Relaxed structures: Pm-3n V3Sb(110) on Pnma ScAlO3(100)

1 cell of V3Sb(110) on 1 of ScAlO3(100), with [001] along [001]; the film is strained by +3.7% and +0.5% in the plane and −1.5% along its normal. The learned potential PET-MAD placed the film on the substrate, for up to three pairs of terminations. DFT then relaxed up to 6 Å on each side of the interface, with the rest of the substrate held and the rest of the film rigid, and the same atoms of each slab alone.

The interface (14 Al, 42 O, 8 Sb, 14 Sc and 24 V atoms), relaxed in r2SCAN+rVV10:
102
Lattice="4.9255 0 0 0 7.1831 0 0 0 44.8" pbc="T T F"
O 3.264 0.16 6.781
O 3.263 3.433 6.781
O 0.538 1.796 7.313
Sc 2.614 5.389 7.381
Al 4.822 0.117 7.732
Al 4.822 3.475 7.732
O 4.576 5.387 7.705
Sc 2.485 1.797 7.783
O 1.48 4.022 8.617
O 1.48 6.753 8.618
O 4.004 0.423 9.301
O 4.003 3.168 9.299
Sc 0.152 5.387 9.868
O 1.853 1.795 9.966
Al 2.45 0.029 10.221
Al 2.449 3.563 10.221
O 3.044 5.386 10.395
Sc 4.826 1.796 10.629
O 0.958 4.037 11.264
O 0.96 6.739 11.264
O 3.404 0.435 11.829
O 3.404 3.157 11.829
Sc 2.359 5.387 12.482
O 0.585 1.796 12.622
Al 0 0 12.847
Al 0 3.592 12.847
O 4.34 5.387 13.072
Sc 2.567 1.796 13.212
O 1.522 4.026 13.865
O 1.522 6.748 13.865
O 3.984 0.435 14.441
O 3.984 3.157 14.441
Sc 0.104 5.387 15.094
O 1.878 1.796 15.234
Al 2.463 0 15.459
Al 2.463 3.592 15.459
O 3.048 5.387 15.684
Sc 4.822 1.796 15.824
O 0.941 4.026 16.477
O 0.941 6.748 16.477
O 3.404 0.435 17.053
O 3.404 3.157 17.053
Sc 2.359 5.387 17.706
O 0.585 1.796 17.846
Al 0 0 18.071
Al 0 3.592 18.071
O 4.34 5.387 18.296
Sc 2.567 1.796 18.436
O 1.522 4.026 19.089
O 1.522 6.748 19.089
O 3.979 3.132 19.65
O 3.986 0.449 19.673
Sc 0.113 5.392 20.3
O 1.86 1.79 20.482
Al 2.469 0.01 20.677
Al 2.472 3.578 20.678
O 3.059 5.389 20.877
Sc 4.794 1.8 21.1
O 0.93 4.024 21.664
O 0.945 6.76 21.703
O 3.464 3.117 22.226
O 3.447 0.413 22.297
Sc 2.385 5.428 22.867
O 0.491 1.789 23.312
Al 0.008 3.699 23.276
Al 0.027 7.094 23.329
O 4.282 5.39 23.57
Sc 2.561 1.75 23.702
O 1.699 3.897 24.08
O 1.644 6.832 24.218
V 0.022 2.05 25.436
V 2.971 4.023 25.471
V 1.473 6.752 26.105
V 4.029 6.762 26.345
V 2.821 2.277 26.897
V 0.288 3.975 27.008
Sb 2.734 4.929 27.948
Sb 0.367 1.375 27.977
V 2.813 0.393 28.72
V 0.28 5.874 28.721
V 1.543 3.166 29.636
V 4.007 3.16 29.615
V 0.298 0.409 30.49
V 2.784 5.91 30.468
Sb 2.773 1.365 31.303
Sb 0.31 4.954 31.301
V 0.311 2.29 32.132
V 2.772 4.029 32.134
V 1.541 6.75 33.008
V 4.004 6.751 33.006
V 2.773 2.312 33.894
V 0.31 4.011 33.894
Sb 0.31 1.359 34.682
Sb 2.772 4.961 34.685
V 2.772 0.385 35.567
V 0.309 5.937 35.562
V 1.541 3.157 36.343
V 4.006 3.157 36.343
V 0.308 0.454 37.227
V 2.772 5.873 37.232
Sb 2.774 1.371 38.104
Sb 0.309 4.949 38.098

The strained slab of Pm-3n V3Sb(110) alone (8 Sb and 24 V atoms), relaxed in r2SCAN+rVV10:
32
Lattice="4.9255 0 0 0 7.1831 0 0 0 25.92" pbc="T T F"
V 0.322 2.147 6.62
V 2.774 4.084 6.616
V 1.558 6.745 7.511
V 4.051 6.746 7.511
V 2.804 2.325 7.95
V 0.349 3.962 7.955
Sb 0.342 1.411 9.149
Sb 2.809 4.898 9.132
V 2.803 0.388 9.876
V 0.345 5.915 9.866
V 1.578 3.159 10.801
V 4.037 3.161 10.802
V 0.346 0.394 11.649
V 2.808 5.931 11.639
Sb 2.808 1.364 12.46
Sb 0.345 4.953 12.459
V 0.346 2.289 13.289
V 2.808 4.028 13.291
V 1.577 6.749 14.165
V 4.039 6.749 14.163
V 2.808 2.31 15.051
V 0.345 4.009 15.051
Sb 0.346 1.358 15.839
Sb 2.807 4.959 15.842
V 2.807 0.384 16.724
V 0.344 5.936 16.719
V 1.576 3.156 17.5
V 4.042 3.156 17.5
V 0.343 0.452 18.384
V 2.807 5.872 18.389
Sb 2.809 1.369 19.261
Sb 0.344 4.947 19.255

The interface (14 Al, 42 O, 8 Sb, 14 Sc and 24 V atoms), relaxed in r2SCAN+rVV10:
102
Lattice="4.9255 0 0 0 7.1831 0 0 0 46.08" pbc="T T F"
O 3.264 0.16 7.024
O 3.263 3.433 7.023
O 0.538 1.796 7.555
Sc 2.614 5.389 7.623
O 4.576 5.387 7.947
Al 4.822 0.117 7.974
Sc 2.485 1.797 8.025
Al 4.822 3.475 7.974
O 1.48 4.022 8.86
O 1.48 6.753 8.861
O 4.004 0.423 9.543
O 4.003 3.168 9.541
Sc 0.152 5.387 10.11
O 1.853 1.795 10.208
Al 2.45 0.029 10.463
Al 2.449 3.563 10.463
O 3.044 5.386 10.637
Sc 4.826 1.796 10.871
O 0.958 4.037 11.506
O 0.96 6.739 11.506
O 3.404 0.435 12.071
O 3.404 3.157 12.071
Sc 2.359 5.387 12.724
O 0.585 1.796 12.864
Al 0 0 13.089
Al 0 3.592 13.089
O 4.34 5.387 13.314
Sc 2.567 1.796 13.454
O 1.522 4.026 14.107
O 1.522 6.748 14.107
O 3.984 0.435 14.683
O 3.984 3.157 14.683
Sc 0.104 5.387 15.336
O 1.878 1.796 15.476
Al 2.463 0 15.701
Al 2.463 3.592 15.701
O 3.048 5.387 15.926
Sc 4.822 1.796 16.066
O 0.941 4.026 16.719
O 0.941 6.748 16.719
O 3.404 0.435 17.295
O 3.404 3.157 17.295
Sc 2.359 5.387 17.948
O 0.585 1.796 18.088
Al 0 0 18.313
Al 0 3.592 18.313
O 4.34 5.387 18.538
Sc 2.567 1.796 18.678
O 1.522 4.026 19.331
O 1.522 6.748 19.331
O 3.981 0.431 19.919
O 3.973 3.168 19.893
Sc 0.104 5.372 20.527
O 1.893 1.788 20.71
Al 2.467 7.163 20.941
Al 2.469 3.603 20.951
O 3.08 5.386 21.199
Sc 4.813 1.824 21.256
O 0.917 4.04 21.904
O 0.935 6.69 21.915
O 3.432 3.146 22.521
O 3.392 0.376 22.607
O 0.543 1.767 23.191
Sc 2.394 5.419 23.261
Al 0.041 7.116 23.439
Al 0.04 3.623 23.488
Sc 2.419 1.797 23.909
O 4.317 5.381 24.01
O 1.666 3.862 24.369
O 1.525 6.96 24.486
Sb 4.455 2.299 25.924
V 4.221 5.52 26.25
V 1.979 3.61 26.309
V 0.959 7.044 26.35
V 2.923 0.775 27.395
V 1.911 5.302 27.93
V 4.167 3.751 28.063
Sb 1.698 2.704 28.85
Sb 4.381 6.304 28.87
V 1.868 0.045 29.638
V 4.183 1.792 29.689
V 3.019 4.505 30.539
V 0.558 4.504 30.579
V 4.254 0.058 31.414
V 1.791 1.791 31.413
Sb 4.254 2.722 32.244
Sb 1.791 6.31 32.242
V 1.792 3.646 33.073
V 4.253 5.386 33.075
V 0.571 0.935 33.902
V 3.015 0.934 33.904
V 1.793 5.349 34.826
V 4.255 3.664 34.861
Sb 1.792 2.688 35.61
Sb 4.256 6.359 35.572
V 1.792 0.106 36.54
V 4.253 1.751 36.679
V 0.55 4.538 37.214
V 3.03 4.544 37.211
V 1.786 1.726 38.085
V 4.248 7.078 38.121
Sb 1.786 6.254 39.088

The strained slab of Pm-3n V3Sb(110) alone (8 Sb and 24 V atoms), relaxed in r2SCAN+rVV10:
32
Lattice="4.9255 0 0 0 7.1831 0 0 0 26.88" pbc="T T F"
Sb 4.125 2.532 6.572
V 1.654 3.241 7.547
V 3.88 5.271 7.564
V 0.603 0.887 8.437
V 2.996 0.84 8.468
V 1.883 5.239 9.022
V 4.284 3.624 9.1
Sb 1.825 2.688 10.118
Sb 4.324 6.204 10.061
V 1.842 0.018 10.844
V 4.277 1.669 10.866
V 0.593 4.454 11.77
V 3.066 4.452 11.758
V 1.828 1.725 12.611
V 4.29 7.175 12.612
Sb 4.291 2.655 13.441
Sb 1.827 6.244 13.44
V 1.829 3.58 14.27
V 4.29 5.319 14.273
V 0.607 0.869 15.1
V 3.052 0.868 15.102
V 1.83 5.283 16.024
V 4.292 3.598 16.058
Sb 1.828 2.622 16.807
Sb 4.293 6.293 16.77
V 1.828 0.04 17.737
V 4.289 1.684 17.877
V 0.587 4.472 18.411
V 3.066 4.478 18.409
V 1.823 1.66 19.283
V 4.285 7.012 19.319
Sb 1.823 6.188 20.286
